Relaxed structures from a DFT study of CH3NCH2 adsorbed on Co(0001)

They can include metastable forms and reference structures, such as a clean host or a free molecule. Learned potentials proposed many of the starting structures, and made any amorphous part.

A slab (C2Co64H5N, net moment 103.4 μB), relaxed in rev-vdW-DF2 with the first 32 atoms held:
72
Lattice="9.913 0 0 -4.9565 8.5849 0 0 0 22.5" pbc="T T F"
Co 0 1.431 6
Co 2.478 1.431 6
Co 4.957 1.431 6
Co 7.435 1.431 6
Co -1.239 3.577 6
Co 1.239 3.577 6
Co 3.717 3.577 6
Co 6.196 3.577 6
Co -2.478 5.723 6
Co 0 5.723 6
Co 2.478 5.723 6
Co 4.957 5.723 6
Co -3.717 7.87 6
Co -1.239 7.87 6
Co 1.239 7.87 6
Co 3.717 7.87 6
Co 1.239 0.715 8.001
Co 3.717 0.715 8.001
Co 6.196 0.715 8.001
Co 8.674 0.715 8.001
Co 0 2.862 8.001
Co 2.478 2.862 8.001
Co 4.957 2.862 8.001
Co 7.435 2.862 8.001
Co -1.239 5.008 8.001
Co 1.239 5.008 8.001
Co 3.717 5.008 8.001
Co 6.196 5.008 8.001
Co -2.478 7.154 8.001
Co 0 7.154 8.001
Co 2.478 7.154 8.001
Co 4.957 7.154 8.001
Co 0.009 1.424 10.031
Co 2.486 1.425 10.032
Co 4.965 1.426 10.032
Co -1.242 3.561 10.046
Co 1.246 3.572 10.033
Co 3.728 3.574 10.036
Co -2.483 5.711 10.042
Co 0.012 5.72 10.03
Co 2.49 5.721 10.038
Co 4.973 5.713 10.045
Co -3.71 7.864 10.034
Co -1.23 7.861 10.025
Co 1.252 7.869 10.039
Co 3.726 7.865 10.034
Co 7.444 1.44 10.05
Co 6.204 3.58 10.082
Co -1.189 5.017 11.943
Co 1.24 0.712 11.973
Co 3.705 0.687 11.963
Co 6.209 0.69 11.975
Co 8.687 0.716 11.974
Co 0.01 2.849 11.97
Co 4.911 2.805 11.998
Co 2.467 2.853 11.97
Co 1.257 5.001 11.976
Co 3.717 5.01 11.97
Co -2.469 7.164 11.965
Co 0.01 7.156 11.971
Co 2.495 7.152 11.981
Co 4.964 7.153 11.976
Co 7.428 2.865 12.113
Co 6.218 5.057 12.083
N 6.841 4.003 13.626
C 6.114 2.815 13.7
H 4.961 2.958 13.75
H -1.455 5.093 14.447
H 6.397 2.097 14.487
C -2.215 4.36 14.762
H -1.708 3.47 15.17
H 7.077 4.821 15.549

A slab (C2Co64H5N, net moment 103.2 μB), relaxed in rev-vdW-DF2 with the first 32 atoms held:
72
Lattice="9.913 0 0 -4.9565 8.5849 0 0 0 22.5" pbc="T T F"
Co 0 1.431 6
Co 2.478 1.431 6
Co 4.957 1.431 6
Co 7.435 1.431 6
Co -1.239 3.577 6
Co 1.239 3.577 6
Co 3.717 3.577 6
Co 6.196 3.577 6
Co -2.478 5.723 6
Co 0 5.723 6
Co 2.478 5.723 6
Co 4.957 5.723 6
Co -3.717 7.87 6
Co -1.239 7.87 6
Co 1.239 7.87 6
Co 3.717 7.87 6
Co 1.239 0.715 8.001
Co 3.717 0.715 8.001
Co 6.196 0.715 8.001
Co 8.674 0.715 8.001
Co 0 2.862 8.001
Co 2.478 2.862 8.001
Co 4.957 2.862 8.001
Co 7.435 2.862 8.001
Co -1.239 5.008 8.001
Co 1.239 5.008 8.001
Co 3.717 5.008 8.001
Co 6.196 5.008 8.001
Co -2.478 7.154 8.001
Co 0 7.154 8.001
Co 2.478 7.154 8.001
Co 4.957 7.154 8.001
Co 0.006 1.423 10.041
Co 2.493 1.423 10.046
Co 7.432 1.421 10.045
Co -1.232 3.567 10.039
Co 1.242 3.567 10.041
Co 3.723 3.567 10.028
Co 6.2 3.567 10.027
Co -2.47 5.721 10.031
Co 0.005 5.71 10.031
Co 2.481 5.719 10.032
Co 4.963 5.718 10.034
Co -3.711 7.866 10.037
Co -1.231 7.88 10.045
Co 1.244 7.877 10.044
Co 3.724 7.865 10.037
Co 4.963 1.436 10.077
Co 0.005 7.094 11.948
Co 1.255 0.711 11.98
Co 8.667 0.709 11.982
Co 0.003 2.845 11.986
Co 2.476 2.865 11.968
Co 4.962 2.935 12.042
Co 7.443 2.862 11.965
Co -1.243 4.993 11.978
Co 1.25 4.992 11.979
Co 3.719 5.014 11.967
Co 6.202 5.013 11.967
Co -2.479 7.148 11.973
Co 2.489 7.147 11.974
Co 4.962 7.156 11.978
Co 3.733 0.683 12.067
Co 6.187 0.68 12.066
N 4.963 0.823 13.573
C 4.97 2.234 13.887
H 4.067 2.559 14.438
H 5.88 2.55 14.43
H -0.014 7.457 14.408
C -0.001 8.509 14.736
H 5.858 0.094 15.349
H 4.06 0.115 15.354

A slab (C2Co64H5N, net moment 103.7 μB), relaxed in rev-vdW-DF2 with the first 32 atoms held:
72
Lattice="9.913 0 0 -4.9565 8.5849 0 0 0 22.5" pbc="T T F"
Co 0 1.431 6
Co 2.478 1.431 6
Co 4.957 1.431 6
Co 7.435 1.431 6
Co -1.239 3.577 6
Co 1.239 3.577 6
Co 3.717 3.577 6
Co 6.196 3.577 6
Co -2.478 5.723 6
Co 0 5.723 6
Co 2.478 5.723 6
Co 4.957 5.723 6
Co -3.717 7.87 6
Co -1.239 7.87 6
Co 1.239 7.87 6
Co 3.717 7.87 6
Co 1.239 0.715 8.001
Co 3.717 0.715 8.001
Co 6.196 0.715 8.001
Co 8.674 0.715 8.001
Co 0 2.862 8.001
Co 2.478 2.862 8.001
Co 4.957 2.862 8.001
Co 7.435 2.862 8.001
Co -1.239 5.008 8.001
Co 1.239 5.008 8.001
Co 3.717 5.008 8.001
Co 6.196 5.008 8.001
Co -2.478 7.154 8.001
Co 0 7.154 8.001
Co 2.478 7.154 8.001
Co 4.957 7.154 8.001
Co 0.01 1.429 10.032
Co 2.488 1.431 10.035
Co -1.228 3.571 10.034
Co 1.249 3.573 10.042
Co 3.726 3.569 10.04
Co 6.202 3.574 10.033
Co -2.47 5.717 10.038
Co 0.012 5.717 10.034
Co 2.485 5.718 10.038
Co 4.966 5.718 10.04
Co -3.709 7.864 10.038
Co -1.233 7.863 10.028
Co 3.728 7.861 10.031
Co 4.986 1.415 10.065
Co 7.422 1.413 10.06
Co 1.25 7.887 10.062
Co 1.246 0.713 11.981
Co 3.702 0.712 11.957
Co 8.706 0.711 11.954
Co 0.009 2.86 11.98
Co 2.484 2.859 11.987
Co 4.956 2.873 11.972
Co 7.451 2.878 11.956
Co -1.232 5.005 11.982
Co 1.245 5.003 11.984
Co 3.724 5.005 11.984
Co 6.203 5.008 11.982
Co -2.475 7.148 11.976
Co -0.004 7.134 11.956
Co 2.494 7.138 11.971
Co 4.966 7.149 11.983
Co 6.203 0.714 12.166
N 6.237 0.723 14.167
H 8.07 1.632 14.414
H 4.174 0.678 14.574
H 0.021 7.678 14.592
C 5.091 0.149 14.882
C 7.19 1.189 14.892
H 5.217 0.227 15.974
H 7.135 1.154 15.988
